Relaxed structures from a DFT study of SiHCl2 adsorbed on Si-terminated C49-TiSi2(021) (axes a < c < b)

They can include metastable forms and reference structures, such as a clean host or a free molecule. Learned potentials proposed many of the starting structures, and made any amorphous part.

A slab (Cl2HSi61Ti30), relaxed in rev-vdW-DF2 with the first 50 atoms held:
94
Lattice="11.7086 0 0 -1.6479 11.592 0 0 0 25" pbc="T T F"
Si 1.822 2.099 6
Si 10.859 4.418 6
Si 8.188 6.736 6
Si 5.517 9.055 6
Si 2.845 11.373 6
Si 8.806 2.053 6.371
Si 6.135 4.371 6.371
Si 3.464 6.689 6.371
Si 0.793 9.008 6.371
Si 9.83 11.326 6.371
Ti 7.108 0.096 7.026
Ti 4.437 2.414 7.026
Ti 1.766 4.732 7.026
Ti -0.906 7.051 7.026
Ti 8.132 9.369 7.026
Ti 11.299 2.226 7.299
Ti 8.627 4.544 7.299
Ti 5.956 6.863 7.299
Ti 3.285 9.181 7.299
Ti 0.614 11.499 7.299
Si 9.6 0.269 7.954
Si 6.929 2.587 7.954
Si 4.258 4.906 7.954
Si 1.586 7.224 7.954
Si -1.085 9.543 7.954
Si 4.876 0.222 8.325
Si 2.205 2.541 8.325
Si -0.466 4.859 8.325
Si 8.571 7.177 8.325
Si 5.9 9.496 8.325
Si 0.732 0.844 9.162
Si 9.77 3.162 9.162
Si 7.098 5.481 9.162
Si 4.427 7.799 9.162
Si 1.756 10.117 9.162
Si 7.717 0.797 9.533
Si 5.045 3.115 9.533
Si 2.374 5.434 9.533
Si -0.297 7.752 9.533
Si 8.74 10.07 9.533
Ti 3.347 1.158 10.188
Ti 0.676 3.477 10.188
Ti 9.713 5.795 10.188
Ti 7.042 8.114 10.188
Ti 4.371 10.432 10.188
Ti 10.209 0.97 10.46
Ti 7.538 3.289 10.46
Ti 4.866 5.607 10.46
Ti 2.195 7.926 10.46
Ti -0.476 10.244 10.46
Si 5.843 1.337 11.13
Si 3.172 3.655 11.13
Si 0.5 5.975 11.137
Si 6.869 10.61 11.137
Si 9.543 8.298 11.157
Si 1.147 1.316 11.509
Si 10.184 3.633 11.504
Si 7.479 5.919 11.483
Si 4.835 8.276 11.504
Si 2.165 10.595 11.509
Si 8.711 1.929 12.316
Si 6.028 4.247 12.328
Si 3.355 6.578 12.316
Si 0.694 8.898 12.326
Si 9.736 11.213 12.326
Si 3.927 1.826 12.801
Si 1.263 4.137 12.797
Si 4.941 11.106 12.797
Si 10.3 6.463 12.859
Si 7.62 8.789 12.859
Ti 11.25 2.177 13.322
Ti 8.586 4.45 13.312
Ti 5.869 6.809 13.312
Ti 3.243 9.126 13.322
Ti 0.572 11.451 13.341
Ti 6.46 2.05 13.61
Ti 3.792 4.365 13.61
Ti 1.119 6.681 13.616
Ti 7.48 11.322 13.616
Ti 10.187 9.04 13.668
Si 8.317 6.885 14.269
Si 4.792 0.139 14.365
Si 2.134 2.446 14.365
Si -0.524 4.719 14.355
Si 5.769 9.419 14.355
Si 8.884 2.146 14.631
Si 6.231 4.481 14.645
Si 3.546 6.779 14.631
Si 0.938 9.111 14.632
Si 9.912 11.485 14.632
H 10.18 9.031 15.629
Si 9.211 7.913 16.121
Cl 10.416 6.772 17.342
Cl 7.91 8.943 17.343

A slab (Cl2HSi61Ti30), relaxed in rev-vdW-DF2 with the first 50 atoms held:
94
Lattice="11.7086 0 0 -1.6479 11.592 0 0 0 25" pbc="T T F"
Si 1.822 2.099 6
Si 10.859 4.418 6
Si 8.188 6.736 6
Si 5.517 9.055 6
Si 2.845 11.373 6
Si 8.806 2.053 6.371
Si 6.135 4.371 6.371
Si 3.464 6.689 6.371
Si 0.793 9.008 6.371
Si 9.83 11.326 6.371
Ti 7.108 0.096 7.026
Ti 4.437 2.414 7.026
Ti 1.766 4.732 7.026
Ti -0.906 7.051 7.026
Ti 8.132 9.369 7.026
Ti 11.299 2.226 7.299
Ti 8.627 4.544 7.299
Ti 5.956 6.863 7.299
Ti 3.285 9.181 7.299
Ti 0.614 11.499 7.299
Si 9.6 0.269 7.954
Si 6.929 2.587 7.954
Si 4.258 4.906 7.954
Si 1.586 7.224 7.954
Si -1.085 9.543 7.954
Si 4.876 0.222 8.325
Si 2.205 2.541 8.325
Si -0.466 4.859 8.325
Si 8.571 7.177 8.325
Si 5.9 9.496 8.325
Si 0.732 0.844 9.162
Si 9.77 3.162 9.162
Si 7.098 5.481 9.162
Si 4.427 7.799 9.162
Si 1.756 10.117 9.162
Si 7.717 0.797 9.533
Si 5.045 3.115 9.533
Si 2.374 5.434 9.533
Si -0.297 7.752 9.533
Si 8.74 10.07 9.533
Ti 3.347 1.158 10.188
Ti 0.676 3.477 10.188
Ti 9.713 5.795 10.188
Ti 7.042 8.114 10.188
Ti 4.371 10.432 10.188
Ti 10.209 0.97 10.46
Ti 7.538 3.289 10.46
Ti 4.866 5.607 10.46
Ti 2.195 7.926 10.46
Ti -0.476 10.244 10.46
Si 5.843 1.344 11.132
Si 3.173 3.655 11.134
Si 0.5 5.975 11.135
Si 9.543 8.293 11.135
Si 6.869 10.611 11.141
Si 1.151 1.327 11.512
Si 10.188 3.644 11.514
Si 7.512 5.952 11.511
Si 4.815 8.245 11.485
Si 2.163 10.594 11.507
Si 8.715 1.953 12.319
Si 6.043 4.253 12.324
Si 3.36 6.568 12.324
Si 0.688 8.899 12.322
Si 9.747 11.222 12.315
Si 3.921 1.827 12.812
Si 1.257 4.147 12.805
Si 10.293 6.457 12.813
Si 7.645 8.775 12.845
Si 4.94 11.119 12.826
Ti 11.257 2.178 13.335
Ti 8.581 4.486 13.337
Ti 5.909 6.79 13.32
Ti 3.215 9.126 13.309
Ti 0.565 11.445 13.332
Ti 6.461 2.041 13.617
Ti 3.792 4.367 13.617
Ti 1.122 6.688 13.618
Ti 10.15 9.004 13.62
Ti 7.509 11.345 13.566
Si 5.723 9.308 14.25
Si 4.768 0.128 14.365
Si 2.117 2.455 14.364
Si -0.537 4.761 14.366
Si 8.495 7.056 14.372
Si 8.89 2.139 14.637
Si 6.216 4.465 14.64
Si 3.56 6.798 14.64
Si 0.876 9.102 14.638
Si 9.915 11.425 14.629
Si 5.782 9.818 16.545
H 5.297 11.181 16.887
Cl 7.669 9.601 17.373
Cl 4.53 8.478 17.531

A slab (Cl2HSi61Ti30), relaxed in rev-vdW-DF2 with the first 50 atoms held:
94
Lattice="11.7086 0 0 -1.6479 11.592 0 0 0 25" pbc="T T F"
Si 1.822 2.099 6
Si 10.859 4.418 6
Si 8.188 6.736 6
Si 5.517 9.055 6
Si 2.845 11.373 6
Si 8.806 2.053 6.371
Si 6.135 4.371 6.371
Si 3.464 6.689 6.371
Si 0.793 9.008 6.371
Si 9.83 11.326 6.371
Ti 7.108 0.096 7.026
Ti 4.437 2.414 7.026
Ti 1.766 4.732 7.026
Ti -0.906 7.051 7.026
Ti 8.132 9.369 7.026
Ti 11.299 2.226 7.299
Ti 8.627 4.544 7.299
Ti 5.956 6.863 7.299
Ti 3.285 9.181 7.299
Ti 0.614 11.499 7.299
Si 9.6 0.269 7.954
Si 6.929 2.587 7.954
Si 4.258 4.906 7.954
Si 1.586 7.224 7.954
Si -1.085 9.543 7.954
Si 4.876 0.222 8.325
Si 2.205 2.541 8.325
Si -0.466 4.859 8.325
Si 8.571 7.177 8.325
Si 5.9 9.496 8.325
Si 0.732 0.844 9.162
Si 9.77 3.162 9.162
Si 7.098 5.481 9.162
Si 4.427 7.799 9.162
Si 1.756 10.117 9.162
Si 7.717 0.797 9.533
Si 5.045 3.115 9.533
Si 2.374 5.434 9.533
Si -0.297 7.752 9.533
Si 8.74 10.07 9.533
Ti 3.347 1.158 10.188
Ti 0.676 3.477 10.188
Ti 9.713 5.795 10.188
Ti 7.042 8.114 10.188
Ti 4.371 10.432 10.188
Ti 10.209 0.97 10.46
Ti 7.538 3.289 10.46
Ti 4.866 5.607 10.46
Ti 2.195 7.926 10.46
Ti -0.476 10.244 10.46
Si 5.845 1.336 11.135
Si 3.172 3.656 11.134
Si 0.508 5.974 11.132
Si 9.539 8.294 11.141
Si 6.867 10.615 11.135
Si 1.152 1.326 11.512
Si 10.184 3.633 11.507
Si 7.485 5.927 11.485
Si 4.835 8.275 11.511
Si 2.174 10.6 11.514
Si 8.714 1.934 12.322
Si 6.03 4.252 12.324
Si 3.36 6.581 12.324
Si 0.707 8.904 12.319
Si 9.739 11.229 12.315
Si 3.929 1.829 12.805
Si 1.257 4.139 12.811
Si 10.313 6.455 12.827
Si 7.612 8.804 12.845
Si 4.945 11.099 12.814
Ti 11.252 2.171 13.331
Ti 8.583 4.468 13.31
Ti 5.891 6.806 13.32
Ti 3.234 9.127 13.337
Ti 0.572 11.452 13.335
Ti 6.463 2.052 13.618
Ti 3.79 4.369 13.617
Ti 1.111 6.684 13.617
Ti 10.175 9.031 13.567
Ti 7.486 11.317 13.62
Si 8.411 6.976 14.25
Si 4.79 0.139 14.366
Si 2.132 2.441 14.364
Si -0.544 4.738 14.365
Si 5.791 9.403 14.373
Si 8.888 2.149 14.638
Si 6.229 4.482 14.64
Si 3.546 6.783 14.64
Si 0.867 9.103 14.637
Si 9.916 11.425 14.628
Si 8.913 7.108 16.543
H 10.324 6.785 16.881
Cl 8.485 8.96 17.367
Cl 7.729 5.714 17.538

A slab (Cl2HSi61Ti30), relaxed in rev-vdW-DF2 with the first 50 atoms held:
94
Lattice="11.7086 0 0 -1.6479 11.592 0 0 0 25" pbc="T T F"
Si 1.822 2.099 6
Si 10.859 4.418 6
Si 8.188 6.736 6
Si 5.517 9.055 6
Si 2.845 11.373 6
Si 8.806 2.053 6.371
Si 6.135 4.371 6.371
Si 3.464 6.689 6.371
Si 0.793 9.008 6.371
Si 9.83 11.326 6.371
Ti 7.108 0.096 7.026
Ti 4.437 2.414 7.026
Ti 1.766 4.732 7.026
Ti -0.906 7.051 7.026
Ti 8.132 9.369 7.026
Ti 11.299 2.226 7.299
Ti 8.627 4.544 7.299
Ti 5.956 6.863 7.299
Ti 3.285 9.181 7.299
Ti 0.614 11.499 7.299
Si 9.6 0.269 7.954
Si 6.929 2.587 7.954
Si 4.258 4.906 7.954
Si 1.586 7.224 7.954
Si -1.085 9.543 7.954
Si 4.876 0.222 8.325
Si 2.205 2.541 8.325
Si -0.466 4.859 8.325
Si 8.571 7.177 8.325
Si 5.9 9.496 8.325
Si 0.732 0.844 9.162
Si 9.77 3.162 9.162
Si 7.098 5.481 9.162
Si 4.427 7.799 9.162
Si 1.756 10.117 9.162
Si 7.717 0.797 9.533
Si 5.045 3.115 9.533
Si 2.374 5.434 9.533
Si -0.297 7.752 9.533
Si 8.74 10.07 9.533
Ti 3.347 1.158 10.188
Ti 0.676 3.477 10.188
Ti 9.713 5.795 10.188
Ti 7.042 8.114 10.188
Ti 4.371 10.432 10.188
Ti 10.209 0.97 10.46
Ti 7.538 3.289 10.46
Ti 4.866 5.607 10.46
Ti 2.195 7.926 10.46
Ti -0.476 10.244 10.46
Si 5.844 1.337 11.134
Si 3.171 3.656 11.135
Si 0.506 5.974 11.135
Si 9.54 8.293 11.141
Si 6.866 10.617 11.132
Si 1.151 1.326 11.514
Si 10.183 3.633 11.511
Si 7.486 5.927 11.485
Si 4.834 8.275 11.507
Si 2.174 10.601 11.512
Si 8.714 1.935 12.324
Si 6.032 4.25 12.325
Si 3.36 6.581 12.322
Si 0.71 8.904 12.315
Si 9.739 11.227 12.319
Si 3.929 1.829 12.805
Si 1.255 4.139 12.814
Si 10.316 6.457 12.845
Si 7.611 8.8 12.826
Si 4.945 11.101 12.811
Ti 11.252 2.167 13.337
Ti 8.581 4.471 13.32
Ti 5.886 6.808 13.31
Ti 3.237 9.127 13.331
Ti 0.572 11.452 13.335
Ti 6.464 2.049 13.617
Ti 3.794 4.369 13.618
Ti 1.113 6.686 13.62
Ti 10.181 9.027 13.567
Ti 7.484 11.315 13.617
Si 8.393 6.99 14.249
Si 4.788 0.136 14.364
Si 2.135 2.443 14.366
Si -0.543 4.739 14.373
Si 5.791 9.402 14.364
Si 8.888 2.147 14.64
Si 6.232 4.48 14.641
Si 3.548 6.784 14.638
Si 0.879 9.107 14.628
Si 9.913 11.413 14.637
Si 8.452 7.514 16.54
H 7.914 8.859 16.874
Cl 10.35 7.383 17.36
Cl 7.262 6.131 17.542

A slab (Cl2HSi61Ti30), relaxed in rev-vdW-DF2 with the first 50 atoms held:
94
Lattice="11.7086 0 0 -1.6479 11.592 0 0 0 25" pbc="T T F"
Si 1.822 2.099 6
Si 10.859 4.418 6
Si 8.188 6.736 6
Si 5.517 9.055 6
Si 2.845 11.373 6
Si 8.806 2.053 6.371
Si 6.135 4.371 6.371
Si 3.464 6.689 6.371
Si 0.793 9.008 6.371
Si 9.83 11.326 6.371
Ti 7.108 0.096 7.026
Ti 4.437 2.414 7.026
Ti 1.766 4.732 7.026
Ti -0.906 7.051 7.026
Ti 8.132 9.369 7.026
Ti 11.299 2.226 7.299
Ti 8.627 4.544 7.299
Ti 5.956 6.863 7.299
Ti 3.285 9.181 7.299
Ti 0.614 11.499 7.299
Si 9.6 0.269 7.954
Si 6.929 2.587 7.954
Si 4.258 4.906 7.954
Si 1.586 7.224 7.954
Si -1.085 9.543 7.954
Si 4.876 0.222 8.325
Si 2.205 2.541 8.325
Si -0.466 4.859 8.325
Si 8.571 7.177 8.325
Si 5.9 9.496 8.325
Si 0.732 0.844 9.162
Si 9.77 3.162 9.162
Si 7.098 5.481 9.162
Si 4.427 7.799 9.162
Si 1.756 10.117 9.162
Si 7.717 0.797 9.533
Si 5.045 3.115 9.533
Si 2.374 5.434 9.533
Si -0.297 7.752 9.533
Si 8.74 10.07 9.533
Ti 3.347 1.158 10.188
Ti 0.676 3.477 10.188
Ti 9.713 5.795 10.188
Ti 7.042 8.114 10.188
Ti 4.371 10.432 10.188
Ti 10.209 0.97 10.46
Ti 7.538 3.289 10.46
Ti 4.866 5.607 10.46
Ti 2.195 7.926 10.46
Ti -0.476 10.244 10.46
Si 5.846 1.337 11.141
Si 3.171 3.662 11.132
Si 0.502 5.974 11.134
Si 9.537 8.293 11.135
Si 6.872 10.611 11.135
Si 1.14 1.321 11.507
Si 10.189 3.646 11.513
Si 7.518 5.963 11.514
Si 4.841 8.271 11.511
Si 2.144 10.564 11.485
Si 8.724 1.949 12.315
Si 6.045 4.272 12.319
Si 3.372 6.572 12.324
Si 0.689 8.887 12.324
Si 9.726 11.218 12.322
Si 3.916 1.846 12.826
Si 1.25 4.145 12.811
Si 10.295 6.466 12.806
Si 7.622 8.776 12.814
Si 4.974 11.094 12.845
Ti 11.251 2.172 13.332
Ti 8.587 4.497 13.335
Ti 5.91 6.805 13.337
Ti 3.239 9.109 13.32
Ti 0.544 11.445 13.309
Ti 6.486 2.072 13.566
Ti 3.789 4.359 13.617
Ti 1.121 6.686 13.617
Ti 10.16 9.007 13.618
Ti 7.48 11.323 13.62
Si 4.7 0.036 14.249
Si 2.097 2.447 14.365
Si -0.554 4.774 14.364
Si 8.501 7.08 14.367
Si 5.824 9.375 14.373
Si 8.892 2.151 14.629
Si 6.219 4.458 14.637
Si 3.546 6.783 14.64
Si 0.89 9.117 14.64
Si 9.914 11.421 14.638
Si 4.762 0.552 16.542
H 4.257 1.908 16.88
Cl 6.654 0.368 17.366
Cl 1.887 10.787 17.535
